Relaxed point defects in SrEr2Se4 (P2/m)

Each is one defect in a periodic cell, named by the atoms that it adds and removes. Nearby atoms may have rearranged, and its site needn't be the most stable one. Unless it was free, the lattice is the bulk crystal's, which may come from another functional.

One Se vacancy (Er16Se31Sr8, charge +2), relaxed in r2SCAN+rVV10:
55
Lattice="-4.6875 8.2355 -7.1364 -4.6875 -8.2355 -7.1364 -13.903 0 -0.0102" pbc="T T T"
Sr -9.38 0 -14.27
Se -15.065 -2.067 -12.311
Se -8.2 -2.04 -12.254
Se -18.53 -0.002 -12.335
Se -8.2 2.037 -12.251
Se -15.066 2.062 -12.312
Se -11.533 -0.003 -12.082
Er -10.635 -2.338 -10.885
Er -20.706 -0.002 -10.908
Er -10.636 2.333 -10.882
Er -7.023 -4.123 -10.693
Er -17.397 -2.084 -10.699
Er -13.972 -0.001 -10.694
Er -17.398 2.079 -10.698
Er -20.925 4.121 -10.703
Se -9.374 -4.085 -9.167
Se -9.371 4.082 -9.166
Se -16.269 -4.122 -9.128
Se -12.793 -2.081 -9.125
Se -19.827 -1.998 -9.133
Se -16.258 -0.002 -9.14
Se -19.827 1.996 -9.134
Se -12.794 2.076 -9.123
Se -16.268 4.12 -9.129
Sr -18.555 -4.08 -7.169
Sr -18.554 4.074 -7.168
Sr -11.66 -4.143 -7.13
Sr -18.553 -0.001 -7.136
Sr -11.847 -0.003 -7.065
Sr -11.66 4.14 -7.13
Se -7.054 -3.998 -5.243
Se -3.463 -2.059 -5.159
Se -10.46 -2.035 -5.205
Se -10.461 2.03 -5.208
Se -3.463 2.054 -5.156
Se -7.057 3.995 -5.242
Se -13.936 -4.133 -5.109
Se -13.978 -0.002 -5.093
Se -6.996 -0.004 -5.15
Se -13.937 4.127 -5.11
Er -9.335 -4.058 -3.573
Er -5.821 -2.011 -3.573
Er -9.312 0 -3.569
Er -5.823 2.008 -3.575
Er -9.337 4.053 -3.573
Er -12.793 -2.06 -3.543
Er -2.344 -0.003 -3.531
Er -12.792 2.058 -3.543
Se -8.168 -2.044 -1.965
Se -11.61 -0.002 -2
Se -4.638 0.001 -2.001
Se -8.167 2.042 -1.962
Se -15.132 -2.08 -1.923
Se -15.133 2.076 -1.926
Sr -6.875 -0.003 -0.02

One Sr vacancy (Er16Se32Sr7, charge -2), relaxed in r2SCAN+rVV10:
55
Lattice="-4.6875 8.2355 -7.1364 -4.6875 -8.2355 -7.1364 -13.903 0 -0.0102" pbc="T T T"
Se -15.112 -2.059 -12.317
Se -8.137 -2.043 -12.268
Se -18.601 0 -12.261
Se -11.674 0 -12.253
Se -8.137 2.045 -12.269
Se -15.112 2.058 -12.318
Er -10.488 -2.02 -10.751
Er -10.487 2.02 -10.751
Er -17.462 -2.066 -10.692
Er -20.953 0.002 -10.747
Er -13.931 0 -10.72
Er -17.462 2.067 -10.692
Se -16.28 -4.13 -9.155
Se -16.275 0 -9.152
Se -16.283 4.132 -9.154
Se -9.36 -4.121 -9.148
Se -19.785 -2.08 -9.077
Se -12.854 -2.068 -9.082
Se -9.333 0 -9.122
Se -19.784 2.083 -9.077
Se -12.853 2.071 -9.083
Se -9.361 4.124 -9.148
Sr -18.592 -4.305 -7.152
Sr -18.594 0.001 -7.154
Sr -11.635 -4.121 -7.146
Sr -11.633 0.001 -7.143
Sr -11.635 4.122 -7.145
Sr -4.689 4.307 -7.139
Se -10.418 -2.073 -5.207
Se -3.493 -2.075 -5.221
Se -13.944 0 -5.179
Se -10.417 2.074 -5.207
Se -3.492 2.075 -5.22
Se -13.911 -4.122 -5.138
Se -7.001 -4.13 -5.14
Se -6.999 0.001 -5.131
Se -13.912 4.122 -5.139
Se -7.002 4.131 -5.142
Er -16.249 -4.117 -3.587
Er -9.295 -4.117 -3.574
Er -5.811 -2.073 -3.601
Er -16.223 0 -3.56
Er -9.349 0.001 -3.568
Er -5.812 2.077 -3.601
Er -16.248 4.118 -3.587
Er -9.292 4.119 -3.574
Er -12.785 -2.011 -3.543
Er -12.785 2.013 -3.543
Se -8.16 -2.055 -1.972
Se -15.138 -2.049 -2.03
Se -11.601 0.001 -2.029
Se -4.677 0.003 -2.041
Se -15.139 2.049 -2.03
Se -8.16 2.056 -1.971
Sr -6.946 0 -0.008

One Er vacancy (Er15Se32Sr8, charge -3), relaxed in r2SCAN+rVV10:
55
Lattice="-4.6875 8.2355 -7.1364 -4.6875 -8.2355 -7.1364 -13.903 0 -0.0102" pbc="T T T"
Sr -16.296 0.001 -14.263
Sr -23.149 0 -14.175
Se -15.091 -2.07 -12.321
Se -8.192 -2.142 -12.336
Se -18.541 0.001 -12.345
Se -11.676 0.001 -12.278
Se -15.09 2.071 -12.321
Se -8.192 2.141 -12.338
Er -13.982 -4.106 -10.713
Er -20.925 -4.022 -10.716
Er -17.56 -1.997 -10.747
Er -10.408 -1.982 -10.674
Er -13.978 0.001 -10.71
Er -17.558 1.997 -10.746
Er -10.407 1.985 -10.675
Er -7.031 4.024 -10.705
Er -13.983 4.107 -10.713
Se -16.28 -4.121 -9.183
Se -16.292 0 -9.158
Se -16.282 4.123 -9.184
Se -9.341 -4.141 -9.13
Se -19.772 -2.135 -9.082
Se -12.875 -2.076 -9.099
Se -9.412 0.002 -9.068
Se -19.774 2.139 -9.085
Se -12.874 2.078 -9.1
Se -9.344 4.145 -9.125
Sr -18.589 -4.117 -7.15
Sr -11.665 0.002 -7.166
Sr -4.813 0.002 -7.245
Sr -18.589 4.117 -7.15
Sr -11.637 -4.117 -7.142
Sr -11.637 4.118 -7.142
Se -13.937 -4.091 -5.167
Se -10.431 -2.048 -5.189
Se -3.483 -2.03 -5.185
Se -10.432 2.049 -5.188
Se -3.484 2.033 -5.181
Se -13.935 4.091 -5.172
Se -6.989 -4.114 -5.098
Se -13.932 0.001 -5.129
Se -7.001 0 -5.121
Se -6.986 4.115 -5.097
Er -12.783 -2.077 -3.565
Er -5.806 -2.07 -3.585
Er -16.245 0 -3.582
Er -9.291 0.001 -3.574
Er -12.785 2.08 -3.565
Er -5.808 2.07 -3.584
Se -8.158 -2.052 -1.96
Se -15.106 -2.027 -1.965
Se -11.59 0.002 -2.037
Se -4.648 0.002 -2.017
Se -15.107 2.028 -1.965
Se -8.159 2.055 -1.959

One Er vacancy (Er15Se32Sr8, charge -2, atomic moments summing to 0.7 μB), relaxed in r2SCAN+rVV10:
55
Lattice="-4.6875 8.2355 -7.1364 -4.6875 -8.2355 -7.1364 -13.903 0 -0.0102" pbc="T T T"
Sr -16.301 0.002 -14.271
Sr -23.146 -0.003 -14.184
Se -15.1 -2.066 -12.319
Se -8.184 -2.136 -12.335
Se -18.546 0.007 -12.317
Se -11.657 0 -12.252
Se -15.098 2.068 -12.32
Se -8.181 2.136 -12.338
Er -13.983 -4.111 -10.71
Er -7.035 -4.037 -10.71
Er -17.553 -2.02 -10.733
Er -10.411 -2.032 -10.698
Er -13.981 0.001 -10.712
Er -17.55 2.031 -10.724
Er -10.409 2.023 -10.69
Er -20.931 4.04 -10.714
Er -13.98 4.112 -10.712
Se -16.289 -4.116 -9.182
Se -16.304 0 -9.169
Se -16.28 4.126 -9.179
Se -9.344 -4.147 -9.124
Se -19.781 -2.136 -9.085
Se -12.865 -2.066 -9.104
Se -9.418 -0.005 -9.107
Se -19.779 2.14 -9.09
Se -12.862 2.066 -9.103
Se -9.341 4.146 -9.122
Sr -11.661 -0.001 -7.151
Sr -4.818 0.006 -7.24
Sr -18.588 -4.117 -7.148
Sr -11.639 -4.117 -7.143
Sr -18.589 4.117 -7.147
Sr -11.638 4.119 -7.143
Se -13.931 -4.087 -5.158
Se -10.426 -2.055 -5.187
Se -3.481 -2.029 -5.184
Se -3.48 2.026 -5.181
Se -10.428 2.055 -5.186
Se -13.934 4.089 -5.161
Se -6.989 -4.119 -5.106
Se -13.934 0.002 -5.136
Se -7 -0.002 -5.115
Se -6.999 4.113 -5.11
Er -12.781 -2.063 -3.564
Er -5.803 -2.07 -3.584
Er -16.243 0 -3.58
Er -9.296 0.001 -3.575
Er -12.783 2.066 -3.566
Er -5.807 2.071 -3.587
Se -8.159 -2.051 -1.965
Se -15.106 -2.03 -1.967
Se -11.586 0.003 -2.029
Se -4.655 0.001 -2.02
Se -15.106 2.034 -1.967
Se -8.162 2.054 -1.963

One interstitial Se atom (Er16Se33Sr8, charge -2), loosely relaxed in r2SCAN+rVV10:
57
Lattice="-4.6875 8.2355 -7.1364 -4.6875 -8.2355 -7.1364 -13.903 0 -0.0102" pbc="T T T"
Se -15.178 -2.059 -12.457
Se -11.582 0.051 -12.396
Se -15.159 2.072 -12.408
Se -21.918 -2.055 -12.297
Se -18.639 -0.059 -12.178
Se -8.13 2.019 -12.195
Er -13.938 -0.007 -10.912
Er -10.445 -2.06 -10.829
Er -17.411 -2.057 -10.662
Er -10.513 2.052 -10.7
Er -7.002 -0.005 -10.551
Er -17.397 1.981 -10.589
Er -7.003 -4.105 -10.549
Er -7.007 4.04 -10.491
Se -12.789 -2.051 -9.515
Se -16.29 4.208 -9.311
Se -12.917 2.054 -9.209
Se -9.39 -4.087 -9.135
Se -16.149 -4.042 -9.131
Se -16.153 -0.063 -9.133
Se -9.393 -0.033 -9.14
Se -9.399 4.078 -9.052
Se -19.732 -2.059 -8.971
Se -5.85 -6.095 -8.873
Se -5.85 1.981 -8.862
Sr -11.8 -8.198 -7.17
Sr -11.852 -4.081 -7.194
Sr -11.875 -0.032 -7.191
Sr -11.808 4.085 -7.17
Sr -18.389 4.131 -7.14
Sr -18.396 8.223 -7.143
Sr -18.374 -4.086 -7.038
Sr -18.375 -0.033 -7.043
Se -13.845 -2.081 -6.611
Se -10.346 -2.057 -5.292
Se -10.469 2.054 -5.269
Se -6.896 4.072 -5.268
Se -6.901 -4.096 -5.147
Se -6.896 -0.024 -5.136
Se -3.436 2.092 -5.066
Se -14.12 -4.593 -4.961
Se -3.395 -2.059 -4.983
Se -14.092 0.472 -4.96
Se -13.954 4.169 -5.034
Er -12.967 -2.057 -4.006
Er -9.247 4.13 -3.772
Er -9.307 -4.09 -3.702
Er -9.309 -0.023 -3.701
Er -5.821 2.076 -3.572
Er -5.797 -2.065 -3.511
Er -2.312 0.071 -3.365
Er -12.692 2.139 -3.445
Se -11.598 -0.09 -2.162
Se -8.221 2.066 -2.076
Se -8.202 -2.053 -2.002
Se -15.03 -2.06 -1.939
Se -4.71 0.04 -1.929

One interstitial Se atom (Er16Se33Sr8, charge -1, atomic moments summing to 0.7 μB), loosely relaxed in r2SCAN+rVV10:
57
Lattice="-4.6875 8.2355 -7.1364 -4.6875 -8.2355 -7.1364 -13.903 0 -0.0102" pbc="T T T"
Se -15.155 -2.056 -12.43
Se -11.592 0.035 -12.377
Se -15.138 2.068 -12.404
Se -21.936 -2.051 -12.296
Se -18.625 -0.048 -12.173
Se -8.132 2.03 -12.216
Er -13.933 -0.003 -10.887
Er -10.441 -2.049 -10.803
Er -17.413 -2.061 -10.667
Er -10.507 2.045 -10.701
Er -6.997 -4.1 -10.573
Er -7.008 -0.003 -10.568
Er -17.37 1.979 -10.604
Er -7.034 4.067 -10.538
Se -12.792 -2.055 -9.423
Se -16.287 4.2 -9.286
Se -12.895 2.048 -9.186
Se -16.154 -4.051 -9.126
Se -9.375 -4.09 -9.138
Se -16.154 -0.051 -9.127
Se -9.385 -0.022 -9.119
Se -9.385 4.095 -9.078
Se -19.737 -2.05 -8.987
Se -19.747 -6.125 -8.95
Se -19.744 2.021 -8.95
Sr -11.795 -4.069 -7.194
Sr -11.859 -0.079 -7.18
Sr -11.784 4.09 -7.165
Sr -18.423 -4.097 -7.064
Sr -18.423 -0.01 -7.061
Sr -18.419 4.138 -7.144
Sr -18.42 8.229 -7.144
Se -14.018 -2.204 -6.369
Se -10.356 -2.055 -5.279
Se -10.457 2.046 -5.273
Se -6.904 4.098 -5.233
Se -14.079 -4.595 -5.073
Se -6.916 -4.104 -5.141
Se -6.918 -0.01 -5.145
Se -3.436 2.099 -5.089
Se -3.435 -2.057 -5.023
Se -14.042 0.452 -5.045
Se -13.945 4.18 -5.047
Er -12.899 -2.051 -3.888
Er -9.297 -4.102 -3.685
Er -9.299 -0.007 -3.686
Er -9.256 4.119 -3.748
Er -5.816 2.073 -3.575
Er -5.816 -2.052 -3.527
Er -12.69 2.149 -3.473
Er -2.327 0.064 -3.421
Se -11.598 -0.066 -2.146
Se -8.204 2.074 -2.054
Se -15.038 -2.055 -1.969
Se -8.203 -2.055 -2.004
Se -4.689 0.034 -1.948
Sr -7.089 0.027 -0.032

One interstitial Sr atom (Er16Se32Sr9, charge +2), relaxed in r2SCAN+rVV10:
57
Lattice="-4.6875 8.2355 -7.1364 -4.6875 -8.2355 -7.1364 -13.903 0 -0.0102" pbc="T T T"
Sr -9.489 -0.002 -14.259
Sr -16.212 0 -14.179
Se -8.165 -2.06 -12.377
Se -8.205 2.089 -12.356
Se -18.566 0.021 -12.254
Se -15.066 -2.058 -12.171
Se -11.698 -0.013 -12.182
Se -15.069 2.045 -12.165
Er -20.929 0.008 -10.81
Er -17.493 -2.061 -10.704
Er -10.432 -2.061 -10.696
Er -17.454 2.059 -10.658
Er -10.505 2.056 -10.653
Er -7.076 4.103 -10.707
Er -13.935 -4.138 -10.602
Er -13.935 0.021 -10.602
Er -13.993 4.111 -10.507
Se -9.255 -4.113 -9.155
Se -19.852 -2.059 -9.155
Se -9.259 -0.004 -9.158
Se -19.843 2.075 -9.156
Se -16.352 4.098 -9.058
Se -9.317 4.127 -9.123
Se -16.333 -4.102 -9.028
Se -12.742 -2.058 -8.96
Se -16.334 -0.015 -9.031
Se -12.807 2.034 -8.952
Sr -4.965 -4.15 -7.127
Sr -15.116 -2.058 -7.088
Sr -4.966 0.032 -7.127
Sr -4.801 4.118 -7.123
Sr -11.359 -4.153 -7.048
Sr -11.359 0.036 -7.047
Sr -11.527 4.119 -7.043
Se -13.892 -4.107 -5.154
Se -3.588 -2.058 -5.212
Se -13.889 -0.013 -5.153
Se -3.518 2.026 -5.22
Se -13.881 4.096 -5.121
Se -7.068 -4.119 -5.01
Se -10.379 -2.059 -5.031
Se -7.066 0 -5.006
Se -10.382 2.074 -5.029
Se -7.014 4.131 -5.05
Er -16.241 4.108 -3.674
Er -2.385 0.014 -3.57
Er -12.736 -2.06 -3.477
Er -5.892 -2.062 -3.475
Er -12.767 2.063 -3.522
Er -5.818 2.066 -3.518
Er -9.307 0.008 -3.37
Se -15.158 -2.06 -2.004
Se -4.631 -0.009 -1.992
Se -15.155 2.043 -2.018
Se -11.667 0.021 -1.924
Se -8.159 -2.057 -1.794
Se -8.119 2.085 -1.816

One interstitial Er atom (Er17Se32Sr8, charge +3), relaxed in r2SCAN+rVV10:
57
Lattice="-4.6875 8.2355 -7.1364 -4.6875 -8.2355 -7.1364 -13.903 0 -0.0102" pbc="T T T"
Sr -16.161 -0.02 -14.229
Se -8.193 -2.064 -12.44
Se -8.225 2.074 -12.439
Se -18.522 0.008 -12.282
Se -15.053 -2.06 -12.169
Se -11.72 -0.037 -12.205
Se -15.076 2.028 -12.178
Er -20.932 0.001 -10.897
Er -17.472 -2.063 -10.715
Er -10.425 -2.058 -10.726
Er -10.511 2.048 -10.71
Er -17.46 2.056 -10.714
Er -13.931 -4.146 -10.609
Er -13.923 0.023 -10.608
Er -13.987 4.11 -10.539
Se -19.845 2.083 -9.255
Se -9.252 -4.121 -9.217
Se -19.859 -2.061 -9.229
Se -9.244 -0.002 -9.213
Se -9.299 4.143 -9.23
Se -16.394 4.104 -9.15
Se -12.794 2.043 -8.98
Se -16.282 -4.037 -8.944
Se -12.832 -2.063 -8.882
Se -16.28 -0.083 -8.946
Sr -5.009 -4.165 -7.2
Sr -5.012 0.041 -7.197
Sr -4.855 4.131 -7.195
Sr -11.318 -4.168 -7.089
Er -15.117 -2.058 -7.148
Sr -11.314 0.043 -7.091
Sr -11.473 4.131 -7.091
Se -13.948 -4.037 -5.354
Se -17.402 -2.062 -5.411
Se -13.946 -0.084 -5.354
Se -3.537 2.039 -5.304
Se -7.074 -4.124 -5.068
Se -10.375 -2.062 -5.069
Se -7.083 0 -5.071
Se -13.838 4.103 -5.146
Se -7.03 4.145 -5.06
Se -10.388 2.082 -5.042
Er -16.246 4.109 -3.758
Er -16.299 -4.144 -3.689
Er -16.303 0.021 -3.688
Er -12.761 -2.062 -3.579
Er -5.905 -2.059 -3.559
Er -12.773 2.055 -3.582
Er -5.821 2.055 -3.574
Er -9.301 0.001 -3.399
Se -15.178 -2.061 -2.125
Se -4.607 -0.033 -2.085
Se -15.156 2.029 -2.119
Se -11.709 0.009 -2.014
Se -8.137 -2.062 -1.845
Se -8.106 2.073 -1.846
Sr -0.167 -0.019 -0.058

Se in place of one Sr atom (Er16Se33Sr7, charge -2), loosely relaxed in r2SCAN+rVV10:
56
Lattice="-4.6875 8.2355 -7.1364 -4.6875 -8.2355 -7.1364 -13.903 0 -0.0102" pbc="T T T"
Sr -16.273 -0.002 -14.264
Se -9.978 -0.692 -12.971
Se -12.137 0.397 -12.58
Se -21.659 -2.216 -12.357
Se -15.122 -2.069 -12.28
Se -18.562 0.018 -12.263
Se -15.152 2.079 -12.27
Se -21.957 2.163 -12.333
Er -20.971 0.012 -10.852
Er -10.481 1.989 -10.897
Er -10.437 -2.096 -10.773
Er -13.985 -4.133 -10.689
Er -17.49 -2.084 -10.693
Er -17.501 2.101 -10.671
Er -13.978 4.123 -10.688
Er -14.039 0.002 -10.618
Se -9.33 -4.139 -9.16
Se -9.36 0 -9.216
Se -9.386 4.075 -9.212
Se -16.268 -4.116 -9.13
Se -19.806 -2.058 -9.084
Se -12.796 -2.05 -9.134
Se -16.328 0.004 -9.118
Se -19.827 2.091 -9.093
Se -12.808 2.059 -9.109
Se -16.284 4.134 -9.132
Sr -18.601 -4.244 -7.17
Sr -11.585 0.008 -7.152
Sr -11.62 -4.112 -7.131
Sr -4.756 0.031 -7.144
Sr -11.605 4.103 -7.14
Sr -4.733 4.39 -7.13
Se -7.013 -4.074 -5.161
Se -10.405 -2.062 -5.191
Se -3.504 -2.045 -5.237
Se -13.903 0.009 -5.184
Se -10.4 2.054 -5.178
Se -3.504 2.08 -5.222
Se -13.896 -4.103 -5.149
Se -7.015 0 -5.125
Se -13.856 4.071 -5.121
Se -7.015 4.082 -5.122
Er -16.244 -4.078 -3.592
Er -5.813 -2.068 -3.598
Er -16.218 0.009 -3.606
Er -5.811 2.04 -3.59
Er -12.779 -2.017 -3.541
Er -9.329 -0.008 -3.527
Er -12.766 2.004 -3.508
Er -16.194 4.032 -3.528
Se -15.148 -2.022 -2.079
Se -11.585 -0.018 -2.013
Se -4.651 -0.007 -2.038
Se -15.101 1.985 -1.979
Se -8.143 -2.065 -1.941
Se -8.146 2.059 -1.937

Se in place of one Sr atom (Er16Se33Sr7, charge -4), loosely relaxed in r2SCAN+rVV10:
56
Lattice="-4.6875 8.2355 -7.1364 -4.6875 -8.2355 -7.1364 -13.903 0 -0.0102" pbc="T T T"
Sr -16.234 -0.017 -14.252
Se -15.179 -2.117 -12.294
Se -8.166 -2.023 -12.288
Se -18.53 0.003 -12.254
Se -15.092 2.029 -12.254
Se -12.053 -0.522 -12.186
Se -21.628 2.174 -12.223
Er -10.473 1.859 -11.171
Er -20.914 0.032 -10.773
Er -13.949 -4.091 -10.693
Er -17.475 -2.097 -10.694
Er -10.521 -2.109 -10.696
Er -13.935 4.096 -10.68
Er -14.006 -0.048 -10.551
Er -17.452 2.077 -10.645
Er -7 4.178 -10.631
Se -9.351 0.015 -9.253
Se -9.39 4.03 -9.257
Se -16.271 -4.161 -9.179
Se -12.748 2.035 -9.161
Se -9.316 -4.193 -9.147
Se -19.818 -2.113 -9.108
Se -16.36 -0.055 -9.077
Se -16.245 4.138 -9.112
Se -19.746 2.09 -8.997
Se -12.859 -2.133 -8.917
Sr -18.579 -4.427 -7.164
Sr -11.542 -0.009 -7.168
Sr -11.571 4.083 -7.176
Sr -11.573 -4.155 -7.092
Sr -4.764 -0.057 -7.133
Sr -4.703 4.331 -7.14
Se -5.536 -7.183 -6.542
Se -3.533 2.069 -5.288
Se -7.04 -4.02 -5.163
Se -10.372 -2.066 -5.173
Se -3.48 -2.088 -5.228
Se -13.892 -0.033 -5.237
Se -10.356 2.057 -5.215
Se -13.896 4.15 -5.247
Se -13.838 -4.096 -5.095
Se -7.007 -0.021 -5.112
Se -6.989 4.024 -5.123
Er -16.238 4.151 -3.695
Er -5.787 -2.097 -3.592
Er -16.204 0.017 -3.649
Er -12.776 2.04 -3.641
Er -5.788 2.024 -3.581
Er -12.752 -2.009 -3.532
Er -9.319 -0.004 -3.525
Se -15.13 2.113 -2.312
Se -11.595 0.052 -2.062
Se -15.076 -1.956 -2.016
Se -4.616 -0.027 -2.031
Se -8.132 -2.058 -1.923
Se -8.133 2.045 -1.933

Se in place of one Sr atom (Er16Se33Sr7, charge -1, atomic moments summing to 0.7 μB), loosely relaxed in r2SCAN+rVV10:
56
Lattice="-4.6875 8.2355 -7.1364 -4.6875 -8.2355 -7.1364 -13.903 0 -0.0102" pbc="T T T"
Sr -16.304 0.003 -14.27
Se -10.21 -0.794 -13.253
Se -12.047 0.534 -12.579
Se -21.792 -2.122 -12.316
Se -15.103 -2.051 -12.29
Se -15.105 2.062 -12.288
Se -8.118 2.074 -12.279
Se -18.567 0.014 -12.245
Er -10.439 -2.156 -10.821
Er -10.453 2.15 -10.755
Er -17.48 -2.089 -10.689
Er -20.912 0.025 -10.749
Er -17.472 2.092 -10.674
Er -14.059 -0.01 -10.61
Se -9.408 -0.02 -9.294
Se -9.336 -4.123 -9.173
Se -12.776 -2.05 -9.174
Se -16.264 -4.122 -9.145
Se -19.795 -2.074 -9.069
Se -16.312 -0.002 -9.112
Se -19.796 2.082 -9.073
Se -12.821 2.062 -9.108
Se -16.268 4.132 -9.139
Se -9.34 4.138 -9.139
Sr -18.58 -4.277 -7.157
Sr -11.591 0 -7.156
Sr -11.624 -4.112 -7.141
Sr -4.726 -0.001 -7.119
Sr -11.633 4.12 -7.127
Sr -4.697 4.281 -7.142
Se -10.404 -2.065 -5.198
Se -3.486 -2.067 -5.214
Se -13.911 0.001 -5.18
Se -10.412 2.059 -5.195
Se -3.484 2.067 -5.208
Se -7.016 4.038 -5.153
Se -13.89 -4.116 -5.135
Se -6.99 -4.034 -5.137
Se -7.005 -0.001 -5.118
Se -13.899 4.102 -5.129
Er -16.233 -4.107 -3.607
Er -9.281 -4.094 -3.557
Er -5.801 -2.034 -3.574
Er -16.207 -0.002 -3.589
Er -5.81 2.035 -3.584
Er -9.295 4.092 -3.572
Er -12.757 -2.008 -3.54
Er -9.336 0 -3.535
Er -12.766 2.001 -3.524
Er -16.197 4.042 -3.534
Se -15.131 -2.063 -2.065
Se -11.593 -0.006 -2.009
Se -4.637 0.01 -2.012
Se -15.112 2.001 -1.991
Se -8.149 -2.053 -1.944
Se -8.151 2.061 -1.944

Se in place of one Er atom (Er15Se33Sr8, charge -1), relaxed in r2SCAN+rVV10:
56
Lattice="-4.6875 8.2355 -7.1364 -4.6875 -8.2355 -7.1364 -13.903 0 -0.0102" pbc="T T T"
Sr -9.376 -0.001 -14.255
Se -18.399 -0.016 -12.383
Se -8.255 -2.216 -12.328
Se -15.129 -2.06 -12.28
Se -15.134 2.055 -12.281
Se -8.266 2.218 -12.328
Se -20.828 -0.008 -12.207
Se -11.683 -0.004 -12.21
Er -13.965 -4.123 -10.696
Er -14.007 0.001 -10.664
Er -13.97 4.115 -10.692
Er -7.019 -4.116 -10.62
Er -17.487 -2.12 -10.608
Er -10.481 -1.988 -10.568
Er -10.482 1.986 -10.571
Er -17.494 2.105 -10.613
Er -7.023 4.106 -10.622
Se -16.265 -4.163 -9.12
Se -9.353 -4.158 -9.093
Se -19.803 -2.113 -9.119
Se -12.901 -2.073 -9.052
Se -16.322 -0.003 -9.118
Se -9.376 -0.001 -9.077
Se -19.804 2.105 -9.118
Se -16.274 4.154 -9.127
Se -9.355 4.155 -9.091
Se -12.901 2.072 -9.048
Sr -4.752 -4.079 -7.175
Sr -4.847 -0.003 -7.225
Sr -4.744 4.074 -7.178
Sr -11.657 -4.124 -7.109
Sr -11.613 -0.002 -7.135
Sr -11.659 4.125 -7.107
Se -10.414 -2.066 -5.165
Se -3.483 -2.064 -5.207
Se -13.912 -0.004 -5.152
Se -10.415 2.062 -5.168
Se -3.479 2.057 -5.206
Se -6.98 -4.164 -5.084
Se -13.952 -4.127 -5.118
Se -7.01 -0.002 -5.107
Se -13.949 4.111 -5.109
Se -6.971 4.165 -5.084
Er -16.237 -0.005 -3.663
Er -12.772 -2.06 -3.572
Er -5.806 -2.082 -3.593
Er -12.765 2.048 -3.567
Er -5.807 2.08 -3.594
Er -9.288 -0.001 -3.549
Se -4.596 -0.002 -2.077
Se -15.118 -2.019 -1.97
Se -11.606 -0.008 -2.019
Se -15.118 2.011 -1.972
Se -8.147 -2.049 -1.945
Se -8.143 2.046 -1.943
Sr -6.746 0 -0.083

Se in place of one Er atom (Er15Se33Sr8, charge -3), loosely relaxed in r2SCAN+rVV10:
56
Lattice="-4.6875 8.2355 -7.1364 -4.6875 -8.2355 -7.1364 -13.903 0 -0.0102" pbc="T T T"
Sr -9.321 -0.006 -14.149
Se -18.415 -0.117 -13.008
Se -8.23 -2.123 -12.27
Se -8.262 2.13 -12.284
Se -15.14 -2.085 -12.24
Se -11.733 -0.007 -12.234
Se -15.133 2.082 -12.249
Se -19.66 0.12 -11.06
Er -17.72 -1.931 -10.776
Er -17.671 1.953 -10.771
Er -13.995 -4.113 -10.663
Er -13.991 4.114 -10.661
Er -7.084 -4.069 -10.646
Er -10.448 -1.998 -10.64
Er -14.024 -0.007 -10.636
Er -10.459 1.992 -10.639
Er -7.086 4.044 -10.649
Se -16.346 -4.073 -9.211
Se -16.366 -0.007 -9.177
Se -16.337 4.085 -9.199
Se -9.409 -4.185 -9.106
Se -9.399 -0.001 -9.085
Se -9.409 4.17 -9.101
Se -12.901 -2.074 -9.039
Se -12.907 2.071 -9.039
Se -5.979 -2.312 -8.888
Se -5.981 2.297 -8.854
Sr -4.902 -0.011 -7.269
Sr -18.557 -4.188 -7.119
Sr -11.685 -4.139 -7.102
Sr -11.597 -0.001 -7.146
Sr -11.691 4.141 -7.093
Sr -18.537 4.185 -7.105
Se -14.008 -4.118 -5.151
Se -10.445 -2.065 -5.151
Se -3.501 -2.051 -5.214
Se -13.893 -0.005 -5.173
Se -3.504 2.028 -5.214
Se -7.032 -4.148 -5.094
Se -7.059 -0.007 -5.118
Se -10.447 2.062 -5.149
Se -14.014 4.095 -5.146
Se -7.029 4.15 -5.099
Er -16.199 -0.01 -3.686
Er -12.804 -2.092 -3.557
Er -5.837 -2.095 -3.636
Er -12.806 2.087 -3.553
Er -5.848 2.089 -3.644
Er -9.313 -0.001 -3.516
Se -4.581 0 -2.171
Se -15.128 -2.01 -1.977
Se -11.636 -0.005 -2.015
Se -15.133 1.985 -1.974
Se -8.13 -2.024 -1.936
Se -8.135 2.022 -1.936
Sr -6.503 0.002 -0.045

Se in place of one Er atom (Er15Se33Sr8, charge -2, atomic moments summing to 0.6 μB), loosely relaxed in r2SCAN+rVV10:
56
Lattice="-4.6875 8.2355 -7.1364 -4.6875 -8.2355 -7.1364 -13.903 0 -0.0102" pbc="T T T"
Sr -23.202 -0.001 -14.175
Se -18.667 -0.356 -12.894
Se -15.126 -2.068 -12.284
Se -8.208 -2.116 -12.287
Se -11.707 -0.003 -12.259
Se -15.178 2.055 -12.263
Se -8.237 2.158 -12.33
Se -19.712 0.254 -10.877
Er -13.992 -4.106 -10.685
Er -7.08 -4.082 -10.714
Er -17.589 -2.029 -10.725
Er -13.986 -0.01 -10.672
Er -17.574 2.033 -10.653
Er -10.441 1.988 -10.656
Er -13.987 4.108 -10.682
Er -7.086 4.074 -10.698
Er -10.431 -1.988 -10.649
Se -16.327 -4.108 -9.18
Se -16.336 -0.023 -9.169
Se -16.324 4.102 -9.155
Se -9.37 -4.165 -9.119
Se -12.889 -2.074 -9.064
Se -9.393 0.006 -9.095
Se -12.89 2.071 -9.072
Se -9.386 4.166 -9.13
Se -5.939 -2.204 -9.012
Se -6.022 2.267 -8.874
Sr -11.616 0.003 -7.157
Sr -4.836 0.002 -7.216
Sr -4.712 -4.154 -7.125
Sr -11.66 -4.119 -7.121
Sr -11.66 4.119 -7.119
Sr -4.678 4.191 -7.089
Se -10.444 -2.063 -5.158
Se -3.502 -2.044 -5.213
Se -13.933 -0.018 -5.16
Se -3.502 2.034 -5.213
Se -10.438 2.056 -5.158
Se -13.972 -4.16 -5.139
Se -7.03 -4.133 -5.106
Se -7.042 0.001 -5.128
Se -13.973 4.072 -5.145
Se -7.015 4.133 -5.091
Er -12.809 -2.084 -3.57
Er -5.84 -2.078 -3.618
Er -16.233 -0.004 -3.629
Er -12.801 2.063 -3.561
Er -5.839 2.079 -3.613
Er -9.311 -0.001 -3.543
Se -4.623 -0.004 -2.094
Se -15.132 -2.018 -1.976
Se -11.628 -0.018 -2.03
Se -15.135 2.014 -1.972
Se -8.156 -2.046 -1.945
Se -8.158 2.041 -1.939
Sr -6.699 0.008 -0.051
